Relaxed structures: P63mc AlN(11-20) on 4H SiC(11-20)

2 cells of AlN(11-20) on 1 of SiC(11-20), with [1-100] along [1-100]; the film is strained by +1.2% and −0.9% in the plane and +0.1% along its normal. The learned potential PET-MAD placed the film on the substrate, for up to three pairs of terminations. DFT then relaxed up to 6 Å on each side of the interface, with the rest of the substrate held and the rest of the film rigid, and the same atoms of each slab alone.

The interface (48 Al, 48 C, 48 N and 48 Si atoms), relaxed in r2SCAN+rVV10:
192
Lattice="5.3243 0 0 0 10.0628 0 0 0 50.4" pbc="T T F"
C 2.645 1.851 7.417
C 2.679 6.88 7.421
C 0.902 4.351 7.499
C 4.418 9.383 7.5
Si 2.85 0.123 7.659
Si 1.081 2.62 7.686
Si 2.468 5.153 7.662
Si 4.242 7.652 7.688
Si 3.545 2.509 8.908
Si 5.302 5.022 8.934
Si 1.777 7.544 8.909
Si 0.018 10.053 8.936
C 5.302 1.866 8.955
C 3.55 4.388 8.953
C 0.02 6.898 8.955
C 1.769 9.423 8.952
C 2.665 1.886 10.493
Si 0.885 2.518 10.523
C 0.871 4.41 10.505
Si 2.649 5.029 10.519
C 2.658 6.919 10.492
Si 4.438 7.549 10.524
C 4.45 9.441 10.508
Si 2.672 10.06 10.52
C 5.322 1.882 12.044
Si 3.547 2.513 12.037
C 3.547 4.406 12.041
Si 5.322 5.027 12.043
C 0.002 6.913 12.044
Si 1.776 7.545 12.037
C 1.777 9.437 12.041
Si 0.002 10.059 12.044
C 2.662 1.884 13.578
Si 0.887 2.515 13.578
C 0.887 4.407 13.578
Si 2.662 5.03 13.578
C 2.662 6.916 13.578
Si 4.437 7.546 13.578
C 4.437 9.438 13.578
Si 2.662 10.062 13.578
C 0 1.884 15.115
Si 3.549 2.515 15.115
C 3.549 4.407 15.115
Si 0 5.03 15.115
C 0 6.916 15.115
Si 1.775 7.546 15.115
C 1.775 9.438 15.115
Si 0 10.062 15.115
C 2.662 1.884 16.652
Si 0.887 2.515 16.652
C 0.887 4.407 16.652
Si 2.662 5.03 16.652
C 2.662 6.916 16.652
Si 4.437 7.546 16.652
C 4.437 9.438 16.652
Si 2.662 10.062 16.652
C 0 1.884 18.189
Si 3.549 2.515 18.189
C 3.549 4.407 18.189
Si 0 5.03 18.189
C 0 6.916 18.189
Si 1.775 7.546 18.189
C 1.775 9.438 18.189
Si 0 10.062 18.189
Si 2.674 0.001 19.709
C 2.648 1.887 19.728
Si 0.871 2.515 19.733
C 0.875 4.407 19.742
Si 2.654 5.027 19.728
C 2.672 6.912 19.722
Si 4.447 7.544 19.726
C 4.449 9.438 19.734
C 1.811 9.442 21.232
Si 0.035 0 21.265
C 5.288 1.885 21.265
Si 3.511 2.522 21.275
C 3.522 4.407 21.274
Si 5.302 5.031 21.283
C 0.017 6.918 21.259
Si 1.793 7.548 21.25
Si 2.733 0.02 22.741
C 2.585 1.902 22.819
Si 0.792 2.512 22.827
Si 2.621 5.008 22.819
C 2.716 6.892 22.78
Si 4.475 7.549 22.807
C 4.492 9.435 22.824
C 0.826 4.404 22.859
Si 1.842 7.577 24.235
C 1.896 9.433 24.185
Si 0.134 0.016 24.318
C 5.169 1.864 24.343
C 0.051 6.928 24.292
Si 3.411 2.522 24.382
C 3.45 4.423 24.389
Si 5.204 5.075 24.371
N 2.454 1.992 25.896
N 0.591 4.522 25.948
Al 2.388 5.151 25.924
Al 2.14 0.077 25.977
Al 0.628 2.612 25.954
N 2.176 7.068 25.957
Al 0.271 7.656 26.083
N 0.209 9.552 26.059
N 4.99 2.051 27.524
Al 3.21 2.649 27.508
N 3.165 4.541 27.535
Al 4.947 5.122 27.509
Al 3.056 7.67 27.504
N 3.015 9.571 27.537
Al 4.784 0.163 27.57
N 4.821 7.016 27.603
Al 2.177 0.124 29.089
N 2.277 2.03 29.056
Al 0.498 2.646 29.088
N 0.482 4.543 29.082
Al 2.257 5.157 29.071
N 2.201 7.063 29.075
Al 0.419 7.669 29.102
N 0.394 9.578 29.089
Al 4.87 0.126 30.645
N 4.91 2.032 30.631
Al 3.127 2.642 30.629
N 3.119 4.547 30.636
Al 4.9 5.155 30.628
Al 3.099 7.669 30.626
N 3.087 9.578 30.631
N 4.88 7.059 30.65
Al 2.227 0.125 32.188
N 2.231 2.031 32.187
Al 0.45 2.641 32.187
N 0.445 4.546 32.188
Al 2.227 5.156 32.188
N 2.231 7.063 32.187
Al 0.45 7.672 32.187
N 0.445 9.578 32.188
Al 4.889 0.125 33.74
N 4.893 2.031 33.739
Al 3.112 2.641 33.739
N 3.107 4.546 33.74
Al 4.889 5.156 33.74
N 4.893 7.063 33.739
Al 3.112 7.672 33.739
N 3.107 9.578 33.74
Al 2.227 0.125 35.293
N 2.231 2.031 35.292
Al 0.45 2.641 35.292
N 0.445 4.546 35.293
Al 2.227 5.156 35.293
N 2.231 7.063 35.292
Al 0.45 7.672 35.292
N 0.445 9.578 35.293
Al 4.889 0.125 36.845
N 4.893 2.031 36.844
Al 3.112 2.641 36.845
N 3.107 4.546 36.846
Al 4.889 5.156 36.845
N 4.893 7.063 36.844
Al 3.112 7.672 36.845
N 3.107 9.578 36.846
Al 2.224 0.125 38.392
N 2.229 2.029 38.393
Al 0.451 2.641 38.392
N 0.446 4.545 38.394
Al 2.224 5.157 38.392
N 2.229 7.061 38.393
Al 0.451 7.672 38.392
N 0.446 9.576 38.394
Al 4.883 0.126 39.927
N 4.901 2.034 39.946
Al 3.116 2.641 39.926
N 3.098 4.55 39.947
Al 4.883 5.157 39.927
N 4.901 7.066 39.946
Al 3.116 7.673 39.926
N 3.098 9.581 39.947
Al 2.213 0.116 41.539
N 2.229 2.021 41.501
Al 0.461 2.631 41.539
N 0.445 4.536 41.503
Al 2.213 5.147 41.539
N 2.229 7.052 41.501
Al 0.461 7.663 41.539
N 0.445 9.568 41.503
Al 4.724 0.222 42.851
Al 3.271 2.737 42.851
Al 4.724 5.254 42.851
Al 3.271 7.769 42.851
N 4.886 1.986 43.019
N 3.109 4.502 43.02
N 4.886 7.017 43.019
N 3.109 9.533 43.02

The strained slab of P63mc AlN(11-20) alone (48 Al and 48 N atoms), relaxed in r2SCAN+rVV10:
96
Lattice="5.3243 0 0 0 10.0628 0 0 0 30.24" pbc="T T F"
N 2.225 1.977 6.599
N 0.445 4.492 6.599
N 2.225 7.008 6.599
N 0.445 9.524 6.599
Al 2.065 0.209 6.767
Al 0.604 2.724 6.768
Al 2.065 5.24 6.768
Al 0.604 7.756 6.768
Al 4.873 0.102 8.087
N 4.89 2.007 8.127
Al 3.12 2.617 8.086
N 3.104 4.522 8.127
Al 4.873 5.133 8.087
N 4.89 7.038 8.127
Al 3.121 7.649 8.086
N 3.104 9.554 8.127
Al 2.219 0.113 9.698
N 2.236 2.022 9.683
Al 0.45 2.628 9.698
N 0.433 4.537 9.683
Al 2.219 5.144 9.698
N 2.236 7.053 9.683
Al 0.45 7.66 9.698
N 0.433 9.569 9.683
Al 4.885 0.112 11.236
N 4.889 2.018 11.24
Al 3.109 2.628 11.236
N 3.104 4.533 11.241
Al 4.885 5.143 11.236
N 4.889 7.049 11.24
Al 3.109 7.659 11.236
N 3.104 9.565 11.241
Al 2.223 0.113 12.791
N 2.227 2.019 12.791
Al 0.446 2.629 12.791
N 0.441 4.535 12.792
Al 2.223 5.144 12.791
N 2.227 7.051 12.791
Al 0.446 7.66 12.791
N 0.441 9.566 12.792
Al 4.885 0.113 14.344
N 4.889 2.019 14.343
Al 3.108 2.629 14.343
N 3.103 4.535 14.344
Al 4.885 5.144 14.344
N 4.889 7.051 14.343
Al 3.108 7.66 14.343
N 3.103 9.566 14.344
Al 2.223 0.113 15.896
N 2.227 2.019 15.896
Al 0.446 2.629 15.896
N 0.441 4.535 15.897
Al 2.223 5.144 15.896
N 2.227 7.051 15.896
Al 0.446 7.66 15.896
N 0.441 9.566 15.897
Al 4.885 0.113 17.449
N 4.889 2.019 17.448
Al 3.108 2.629 17.449
N 3.103 4.535 17.449
Al 4.885 5.144 17.449
N 4.889 7.051 17.448
Al 3.108 7.66 17.449
N 3.103 9.566 17.449
Al 2.22 0.114 18.996
N 2.225 2.018 18.997
Al 0.447 2.629 18.996
N 0.442 4.533 18.998
Al 2.22 5.145 18.996
N 2.225 7.049 18.997
Al 0.447 7.66 18.996
N 0.442 9.565 18.998
Al 4.879 0.114 20.531
Al 3.112 2.629 20.53
Al 4.879 5.145 20.531
Al 3.112 7.661 20.53
N 4.897 2.022 20.55
N 3.094 4.538 20.551
N 4.897 7.054 20.55
N 3.094 9.569 20.551
Al 2.209 0.104 22.143
N 2.225 2.009 22.105
Al 0.458 2.619 22.143
N 0.441 4.524 22.107
Al 2.209 5.136 22.143
N 2.225 7.041 22.105
Al 0.458 7.651 22.143
N 0.441 9.556 22.107
Al 4.721 0.21 23.455
Al 3.267 2.725 23.455
Al 4.721 5.242 23.455
Al 3.267 7.757 23.455
N 4.883 1.974 23.623
N 3.105 4.49 23.624
N 4.883 7.005 23.623
N 3.105 9.521 23.624
